Relaxed structures: Li4CuNBr2

In Li4CuNBr2, one Br atom in 10 was replaced by S or Te. All runs used one cell of 40 atoms, in which the atoms and the lattice relaxed.

Li4CuNBr2 (Immm), relaxed in r2SCAN+D3(BJ):
{"group": "Immm", "cell": {"a": 3.663, "b": 6.196, "c": 11.735}, "sites": [["Br", "4j", 0, 0.5, 0.1784], ["Cu", "2a", 0, 0, 0], ["Li", "8l", 0, 0.2843, 0.3773], ["N", "2b", 0, 0.5, 0.5]]}

Li4CuNBr2 (Immm), relaxed in HISS:
{"group": "Immm", "cell": {"a": 3.701, "b": 6.218, "c": 11.877}, "sites": [["Br", "4j", 0, 0.5, 0.1794], ["Cu", "2a", 0, 0, 0], ["Li", "8l", 0, 0.2859, 0.3791], ["N", "2b", 0, 0.5, 0.5]]}

S substituting for Br in Li4CuNBr2 (Immm), 1 in 10, spin-polarized, relaxed in r2SCAN:
{"group": "C2", "cell": {"a": 12.611, "b": 11.805, "c": 9.607, "beta": 109.77}, "sites": [["Br", "2b", 0, 0.615, 0.5], ["Br", "4c", 0.1002, 0.4807, 0.9029], ["Br", "4c", 0.1012, 0.1273, 0.9023], ["Br", "4c", 0.198, 0.6237, 0.2978], ["Br", "4c", 0.2017, 0.9799, 0.2963], ["Cu", "2a", 0, 0.8046, 0], ["Cu", "4c", 0.1018, 0.2986, 0.403], ["Cu", "4c", 0.1991, 0.8011, 0.7983], ["Li", "4c", 0.0125, 0.9235, 0.7447], ["Li", "4c", 0.0126, 0.6785, 0.7692], ["Li", "4c", 0.079, 0.1571, 0.6195], ["Li", "4c", 0.0886, 0.4152, 0.6344], ["Li", "4c", 0.1141, 0.1778, 0.1722], ["Li", "4c", 0.1168, 0.4266, 0.1786], ["Li", "4c", 0.1819, 0.9308, 0.023], ["Li", "4c", 0.187, 0.683, 0.0316], ["Li", "4c", 0.1927, 0.9208, 0.5621], ["Li", "4c", 0.2115, 0.6742, 0.5682], ["N", "2b", 0, 0.2945, 0.5], ["N", "4c", 0.098, 0.8042, 0.8965], ["N", "4c", 0.2032, 0.3005, 0.3052], ["S", "2b", 0, 0.9792, 0.5]]}

S substituting for Br in Li4CuNBr2 (Immm), 1 in 10, spin-polarized, relaxed in PBEsol:
{"group": "C2", "cell": {"a": 12.52, "b": 11.747, "c": 9.539, "beta": 109.74}, "sites": [["Br", "2b", 0, 0.6142, 0.5], ["Br", "4c", 0.1002, 0.4817, 0.9031], ["Br", "4c", 0.1011, 0.1266, 0.902], ["Br", "4c", 0.1982, 0.6226, 0.2981], ["Br", "4c", 0.2018, 0.9805, 0.2964], ["Cu", "2a", 0, 0.8046, 0], ["Cu", "4c", 0.1017, 0.2985, 0.4029], ["Cu", "4c", 0.1994, 0.8011, 0.7987], ["Li", "4c", 0.0123, 0.6784, 0.7685], ["Li", "4c", 0.0125, 0.9243, 0.7452], ["Li", "4c", 0.0793, 0.1567, 0.6199], ["Li", "4c", 0.0887, 0.4156, 0.6349], ["Li", "4c", 0.114, 0.1771, 0.1719], ["Li", "4c", 0.1162, 0.4268, 0.1779], ["Li", "4c", 0.1824, 0.9313, 0.0238], ["Li", "4c", 0.1871, 0.6824, 0.032], ["Li", "4c", 0.1931, 0.9214, 0.5623], ["Li", "4c", 0.2112, 0.674, 0.5679], ["N", "2b", 0, 0.2943, 0.5], ["N", "4c", 0.0981, 0.8043, 0.8968], ["N", "4c", 0.2031, 0.3006, 0.3049], ["S", "2b", 0, 0.9792, 0.5]]}

S substituting for Br in Li4CuNBr2 (Immm), 1 in 10, spin-polarized, relaxed in r2SCAN+D3(BJ):
{"group": "C2", "cell": {"a": 12.54, "b": 11.617, "c": 9.536, "beta": 110.29}, "sites": [["Br", "2b", 0, 0.6157, 0.5], ["Br", "4c", 0.1003, 0.4795, 0.903], ["Br", "4c", 0.1009, 0.1285, 0.9018], ["Br", "4c", 0.1985, 0.6243, 0.2984], ["Br", "4c", 0.2015, 0.9787, 0.2965], ["Cu", "2a", 0, 0.8046, 0], ["Cu", "4c", 0.1018, 0.2986, 0.4029], ["Cu", "4c", 0.1992, 0.8011, 0.7985], ["Li", "4c", 0.0121, 0.6781, 0.7681], ["Li", "4c", 0.0122, 0.9245, 0.7453], ["Li", "4c", 0.0796, 0.1566, 0.6202], ["Li", "4c", 0.0889, 0.416, 0.6352], ["Li", "4c", 0.1137, 0.1769, 0.1715], ["Li", "4c", 0.116, 0.427, 0.1774], ["Li", "4c", 0.1827, 0.9315, 0.0241], ["Li", "4c", 0.1874, 0.6821, 0.0323], ["Li", "4c", 0.1933, 0.9217, 0.562], ["Li", "4c", 0.211, 0.6737, 0.5676], ["N", "2b", 0, 0.2945, 0.5], ["N", "4c", 0.0981, 0.8042, 0.8968], ["N", "4c", 0.203, 0.3006, 0.3049], ["S", "2b", 0, 0.9775, 0.5]]}

S substituting for Br in Li4CuNBr2 (Immm), 1 in 10, spin-polarized, relaxed in HISS:
{"group": "C2", "cell": {"a": 12.633, "b": 11.753, "c": 9.603, "beta": 110.42}, "sites": [["Br", "2b", 0, 0.6155, 0.5], ["Br", "4c", 0.0999, 0.4805, 0.9025], ["Br", "4c", 0.1014, 0.1272, 0.9027], ["Br", "4c", 0.1978, 0.624, 0.2975], ["Br", "4c", 0.202, 0.9797, 0.2966], ["Cu", "2a", 0, 0.805, 0], ["Cu", "4c", 0.1019, 0.2985, 0.4033], ["Cu", "4c", 0.1993, 0.8009, 0.7983], ["Li", "4c", 0.0127, 0.6795, 0.7696], ["Li", "4c", 0.0128, 0.9222, 0.7445], ["Li", "4c", 0.0787, 0.1574, 0.6193], ["Li", "4c", 0.0885, 0.4154, 0.6341], ["Li", "4c", 0.1138, 0.1782, 0.1721], ["Li", "4c", 0.1169, 0.426, 0.1786], ["Li", "4c", 0.1818, 0.9299, 0.0232], ["Li", "4c", 0.1873, 0.6841, 0.0321], ["Li", "4c", 0.1926, 0.9199, 0.5626], ["Li", "4c", 0.2119, 0.6748, 0.5684], ["N", "2b", 0, 0.2951, 0.5], ["N", "4c", 0.0984, 0.8039, 0.8969], ["N", "4c", 0.2026, 0.3004, 0.3048], ["S", "2b", 0, 0.9792, 0.5]]}

Te substituting for Br in Li4CuNBr2 (Immm), 1 in 10, spin-polarized, relaxed in r2SCAN:
{"group": "C2", "cell": {"a": 12.707, "b": 11.878, "c": 9.705, "beta": 109.15}, "sites": [["Br", "2b", 0, 0.6115, 0.5], ["Br", "4c", 0.099, 0.4802, 0.9027], ["Br", "4c", 0.1021, 0.1243, 0.9044], ["Br", "4c", 0.195, 0.6252, 0.297], ["Br", "4c", 0.207, 0.9833, 0.2944], ["Cu", "2a", 0, 0.8009, 0], ["Cu", "4c", 0.0987, 0.2984, 0.399], ["Cu", "4c", 0.2013, 0.8025, 0.8011], ["Li", "4c", 0.0131, 0.9238, 0.7735], ["Li", "4c", 0.0144, 0.6831, 0.7659], ["Li", "4c", 0.0833, 0.1653, 0.6232], ["Li", "4c", 0.0864, 0.4184, 0.6313], ["Li", "4c", 0.1124, 0.4249, 0.1711], ["Li", "4c", 0.1142, 0.1764, 0.1708], ["Li", "4c", 0.1866, 0.6782, 0.0302], ["Li", "4c", 0.1876, 0.9254, 0.0299], ["Li", "4c", 0.2105, 0.6809, 0.5702], ["Li", "4c", 0.2164, 0.9229, 0.5688], ["N", "2b", 0, 0.2964, 0.5], ["N", "4c", 0.1022, 0.8014, 0.9034], ["N", "4c", 0.1973, 0.3008, 0.2978], ["Te", "2b", 0, 0.96, 0.5]]}

Te substituting for Br in Li4CuNBr2 (Immm), 1 in 10, spin-polarized, relaxed in PBEsol:
{"group": "C2", "cell": {"a": 12.61, "b": 11.793, "c": 9.633, "beta": 109.08}, "sites": [["Br", "2b", 0, 0.6102, 0.5], ["Br", "4c", 0.0989, 0.4811, 0.9021], ["Br", "4c", 0.1018, 0.1237, 0.9039], ["Br", "4c", 0.1953, 0.6248, 0.2972], ["Br", "4c", 0.2069, 0.9841, 0.2952], ["Cu", "2a", 0, 0.8008, 0], ["Cu", "4c", 0.0985, 0.2976, 0.3988], ["Cu", "4c", 0.2011, 0.8034, 0.8009], ["Li", "4c", 0.0125, 0.9252, 0.7747], ["Li", "4c", 0.0139, 0.6837, 0.7641], ["Li", "4c", 0.0835, 0.163, 0.6233], ["Li", "4c", 0.0868, 0.4176, 0.6318], ["Li", "4c", 0.1118, 0.4258, 0.1703], ["Li", "4c", 0.1144, 0.1759, 0.1705], ["Li", "4c", 0.1867, 0.6775, 0.03], ["Li", "4c", 0.188, 0.9261, 0.0307], ["Li", "4c", 0.2091, 0.6819, 0.5693], ["Li", "4c", 0.2177, 0.9247, 0.569], ["N", "2b", 0, 0.2948, 0.5], ["N", "4c", 0.1022, 0.8017, 0.9035], ["N", "4c", 0.1972, 0.3013, 0.2975], ["Te", "2b", 0, 0.9564, 0.5]]}

Te substituting for Br in Li4CuNBr2 (Immm), 1 in 10, spin-polarized, relaxed in r2SCAN+D3(BJ):
{"group": "C2", "cell": {"a": 12.632, "b": 11.68, "c": 9.631, "beta": 109.67}, "sites": [["Br", "2b", 0, 0.6104, 0.5], ["Br", "4c", 0.0992, 0.4793, 0.9026], ["Br", "4c", 0.1016, 0.1258, 0.9036], ["Br", "4c", 0.1953, 0.6267, 0.2976], ["Br", "4c", 0.2067, 0.9826, 0.2948], ["Cu", "2a", 0, 0.8007, 0], ["Cu", "4c", 0.0986, 0.2976, 0.399], ["Cu", "4c", 0.2012, 0.8032, 0.8009], ["Li", "4c", 0.0119, 0.9252, 0.7742], ["Li", "4c", 0.0142, 0.683, 0.7643], ["Li", "4c", 0.0838, 0.1629, 0.6237], ["Li", "4c", 0.087, 0.4174, 0.6324], ["Li", "4c", 0.1116, 0.4262, 0.1703], ["Li", "4c", 0.114, 0.176, 0.1699], ["Li", "4c", 0.1873, 0.6776, 0.0309], ["Li", "4c", 0.1881, 0.9264, 0.0307], ["Li", "4c", 0.2089, 0.6816, 0.5693], ["Li", "4c", 0.2175, 0.9248, 0.5681], ["N", "2b", 0, 0.2946, 0.5], ["N", "4c", 0.1023, 0.8017, 0.9037], ["N", "4c", 0.1971, 0.3014, 0.2976], ["Te", "2b", 0, 0.9553, 0.5]]}

Te substituting for Br in Li4CuNBr2 (Immm), 1 in 10, spin-polarized, relaxed in HISS:
{"group": "C2", "cell": {"a": 12.771, "b": 11.774, "c": 9.722, "beta": 109.75}, "sites": [["Br", "2b", 0, 0.6095, 0.5], ["Br", "4c", 0.0981, 0.4774, 0.9022], ["Br", "4c", 0.1021, 0.1269, 0.9052], ["Br", "4c", 0.1948, 0.6254, 0.2967], ["Br", "4c", 0.2076, 0.9815, 0.2947], ["Cu", "2a", 0, 0.8009, 0], ["Cu", "4c", 0.0981, 0.299, 0.4017], ["Cu", "4c", 0.2017, 0.8017, 0.7979], ["Li", "4c", 0.0152, 0.6835, 0.77], ["Li", "4c", 0.0154, 0.9208, 0.7729], ["Li", "4c", 0.0886, 0.1682, 0.6321], ["Li", "4c", 0.0895, 0.4205, 0.6383], ["Li", "4c", 0.1136, 0.4226, 0.1711], ["Li", "4c", 0.1144, 0.1775, 0.1711], ["Li", "4c", 0.1858, 0.6805, 0.0282], ["Li", "4c", 0.186, 0.9226, 0.0275], ["Li", "4c", 0.2108, 0.6802, 0.5695], ["Li", "4c", 0.2142, 0.9211, 0.5675], ["N", "2b", 0, 0.2988, 0.5], ["N", "4c", 0.1029, 0.8009, 0.9016], ["N", "4c", 0.1956, 0.3, 0.3026], ["Te", "2b", 0, 0.9701, 0.5]]}
